Relaxed surfaces of SrCl2 (Fm-3m)

Miller indices refer to the conventional cell with roughly a = 7.0 Å. A slab's termination, or an adsorbate's site, needn't be the most stable one. Unless it was free, the lattice is the bulk crystal's, which may come from another functional.

A (111) slab (8 Cl and 4 Sr atoms), relaxed in r2SCAN:
12
Lattice="4.9458 0 0 -2.4729 4.2832 0 0 0 29.5338" pbc="T T F"
Cl 2.473 1.428 7.632
Sr 0 0 8.734
Cl 0 2.855 9.733
Cl 0 0 11.737
Sr 0 2.855 12.747
Cl 2.473 1.428 13.757
Cl 0 2.855 15.777
Sr 2.473 1.428 16.787
Cl 0 0 17.797
Cl 2.473 1.428 19.801
Sr 0 0 20.799
Cl 0 2.855 21.902

A (331) slab (20 Cl and 10 Sr atoms), relaxed in r2SCAN:
30
Lattice="4.9458 0 0 2.4729 10.7791 0 0 0 30.644" pbc="T T F"
Cl 2.473 1.935 7.666
Sr 4.946 0.217 8.34
Cl 4.946 9.31 8.373
Cl 4.946 5.603 9.182
Sr 2.473 4.013 9.795
Cl 4.946 2.322 10.256
Cl 2.473 9.648 10.903
Sr 4.946 7.913 11.11
Cl 2.473 6.278 11.689
Cl 2.473 2.857 12.575
Sr 4.946 1.117 12.982
Cl 4.946 10.189 13.274
Cl 4.946 6.813 14.069
Sr 2.473 5.149 14.55
Cl 4.946 3.428 14.931
Cl 2.473 10.755 15.713
Sr 4.946 9.034 16.094
Cl 2.473 7.37 16.575
Cl 2.473 3.994 17.37
Sr 4.946 2.287 17.662
Cl 2.473 0.547 18.069
Cl 4.946 7.905 18.955
Sr 2.473 6.27 19.534
Cl 4.946 4.535 19.741
Cl 4.946 1.082 20.388
Sr 4.946 10.17 20.849
Cl 2.473 8.58 21.462
Sr 4.946 3.187 22.304
Cl 2.473 4.873 22.271
Cl 2.473 1.469 22.978

A (110) slab (24 Cl and 12 Sr atoms), relaxed in r2SCAN:
36
Lattice="4.9458 0 0 0 13.9888 0 0 0 30.2374" pbc="T T F"
Cl 2.473 1.762 7.719
Cl 2.473 12.227 7.719
Sr 0 0 8.028
Cl 0 5.139 10.023
Cl 0 8.85 10.023
Sr 2.473 3.469 10.235
Sr 2.473 10.52 10.235
Cl 0 1.726 10.303
Cl 0 12.263 10.303
Sr 0 6.994 12.443
Cl 2.473 5.263 12.598
Cl 2.473 8.726 12.598
Cl 2.473 1.755 12.695
Cl 2.473 12.234 12.695
Sr 0 0 12.754
Cl 0 1.793 15.119
Sr 2.473 3.589 15.119
Cl 0 5.29 15.119
Cl 0 8.698 15.119
Sr 2.473 10.4 15.119
Cl 0 12.195 15.119
Sr 0 0 17.483
Cl 2.473 1.755 17.542
Cl 2.473 12.234 17.542
Cl 2.473 5.263 17.639
Cl 2.473 8.726 17.639
Sr 0 6.994 17.794
Cl 0 1.726 19.935
Cl 0 12.263 19.935
Sr 2.473 3.469 20.002
Sr 2.473 10.52 20.002
Cl 0 5.139 20.214
Cl 0 8.85 20.214
Sr 0 0 22.21
Cl 2.473 1.762 22.518
Cl 2.473 12.227 22.518

A (211) slab (40 Cl and 20 Sr atoms), relaxed in r2SCAN:
60
Lattice="9.8916 0 0 4.9458 12.1147 0 0 0 29.6773" pbc="T T F"
Cl 7.419 3.312 7.623
Cl 12.365 9.701 7.59
Sr 7.419 0.334 8.116
Cl 5.115 7.037 8.976
Cl 9.723 7.037 8.976
Cl 4.883 1.233 9.081
Cl 9.954 1.233 9.081
Sr 5.149 4.141 9.356
Sr 9.688 4.141 9.356
Sr 12.365 8.161 10.092
Cl 2.473 4.944 10.162
Cl 7.419 10.989 10.522
Sr 7.419 8.089 10.64
Cl 12.365 11.231 10.677
Cl 7.419 5.073 10.8
Cl 4.839 9.028 11.892
Cl 9.998 9.028 11.892
Sr 5.034 12.094 11.884
Sr 9.804 12.094 11.884
Cl 4.923 3.1 12.083
Cl 9.915 3.1 12.083
Cl 2.473 1.036 13.32
Cl 12.365 6.98 13.333
Cl 7.419 1.075 13.421
Sr 2.473 4.056 13.508
Cl 7.419 7.116 13.455
Sr 7.419 4.051 13.588
Cl 4.96 11.083 14.721
Cl 9.878 11.083 14.721
Sr 4.872 8.076 14.839
Sr 9.966 8.076 14.839
Cl 4.96 5.07 14.956
Cl 9.878 5.07 14.956
Sr 7.419 12.102 16.09
Cl 7.419 9.037 16.222
Sr 12.365 12.096 16.169
Cl 2.473 2.963 16.257
Cl 12.365 9.173 16.344
Cl 7.419 3.002 16.357
Cl 4.969 0.938 17.595
Cl 9.868 0.938 17.595
Sr 5.034 4.059 17.794
Sr 9.804 4.059 17.794
Cl 4.839 7.124 17.786
Cl 9.998 7.124 17.786
Cl 7.419 11.08 18.877
Cl 2.473 4.922 19.001
Sr 7.419 8.064 19.037
Cl 7.419 5.164 19.155
Cl 12.365 11.209 19.515
Sr 12.365 7.992 19.586
Sr 5.149 12.012 20.322
Sr 9.688 12.012 20.322
Cl 5.009 2.806 20.597
Cl 9.829 2.806 20.597
Cl 5.115 9.116 20.701
Cl 9.723 9.116 20.701
Sr 2.473 3.705 21.562
Cl 2.473 0.726 22.055
Cl 12.365 6.452 22.087
